Relaxed point defects in Ca2Sb2O7 (Fd-3m)

Each is one defect in a periodic cell, named by the atoms that it adds and removes. Nearby atoms may have rearranged, and its site needn't be the most stable one. Unless it was free, the lattice is the bulk crystal's, which may come from another functional.

One interstitial Cu atom (Ca16CuO56Sb16), relaxed in r2SCAN with the lattice free:
89
Lattice="-0.0048 -0.0048 -10.4067 10.4067 -0.0048 0.0048 0.0048 -10.4067 -0.0048" pbc="T T T"
Sb 0.002 -5.215 -10.405
Ca 7.784 -2.631 -10.398
Sb 5.196 -0.007 -10.4
Ca 10.397 -0.019 -10.166
O 9.11 -6.516 -9.653
O 3.9 -1.306 -9.653
O 1.323 -9.093 -9.086
O 4.452 -9.11 -9.115
O 8.56 -9.124 -9.123
O 6.509 -7.059 -9.122
O 1.306 -5.963 -9.115
O 3.357 -3.907 -9.122
O 6.507 -3.909 -9.121
O 9.644 -3.908 -9.121
O 1.291 -1.855 -9.123
O 6.507 -0.772 -9.121
O 3.909 -6.506 -8.579
O 9.102 -1.313 -8.548
Ca 2.639 -10.405 -7.809
Ca 0.01 -7.777 -7.809
Sb 5.208 -7.804 -7.821
Sb 2.612 -5.208 -7.821
Ca 7.8 -5.215 -7.815
Sb 0.002 -2.625 -7.815
Ca 5.201 -2.616 -7.815
Sb 7.786 -0.007 -7.81
O 6.501 -9.11 -7.066
O 1.306 -3.914 -7.066
O 9.106 -9.641 -6.537
O 3.91 -8.562 -6.524
O 1.854 -6.505 -6.524
O 5.966 -6.506 -6.523
O 9.101 -6.512 -6.517
O 3.909 -4.45 -6.523
O 9.11 -3.376 -6.514
O 0.775 -1.31 -6.537
O 3.903 -1.314 -6.517
O 7.04 -1.306 -6.514
O 1.315 -9.101 -5.992
O 6.509 -3.907 -5.97
Sb 0.009 -10.406 -5.284
Ca 5.195 -10.405 -5.253
Ca 0.01 -5.22 -5.253
Sb 2.613 -7.803 -5.226
Ca 7.795 -7.802 -5.227
Sb 5.208 -5.208 -5.226
Ca 2.614 -2.62 -5.227
Sb 7.807 -2.608 -5.219
O 3.91 -6.505 -4.468
O 9.113 -1.302 -4.494
O 3.379 -9.101 -3.929
O 6.473 -9.093 -3.937
O 9.693 -9.123 -3.906
O 1.315 -7.037 -3.929
O 6.501 -5.963 -3.919
O 1.323 -3.943 -3.937
O 4.452 -3.914 -3.919
O 8.56 -3.906 -3.905
O 6.51 -1.855 -3.905
O 1.293 -0.723 -3.906
O 9.106 -6.492 -3.389
O 3.923 -1.31 -3.389
Sb 2.67 -10.406 -2.623
Ca 5.195 -7.777 -2.624
Sb 0.009 -7.745 -2.623
Ca 2.639 -5.22 -2.624
Sb 7.791 -5.215 -2.616
Ca 10.401 -2.858 -2.604
Sb 5.201 -2.625 -2.616
Ca 7.557 -0.014 -2.604
Cu 10.184 -0.232 -2.386
O 1.298 -9.118 -1.9
O 6.512 -3.904 -1.851
O 3.928 -9.636 -1.313
O 9.118 -8.531 -1.32
O 0.78 -6.488 -1.313
O 3.908 -6.507 -1.308
O 7.045 -6.511 -1.317
O 9.107 -4.477 -1.309
O 3.905 -3.371 -1.317
O 1.885 -1.298 -1.32
O 5.939 -1.308 -1.309
O 9.112 -1.303 -1.314
O 6.514 -9.119 -0.767
O 1.296 -3.901 -0.767
Ca 2.619 -7.797 -0.002
Sb 7.812 -7.805 -0.014
Ca 5.206 -5.21 -0.007
Sb 2.61 -2.603 -0.014
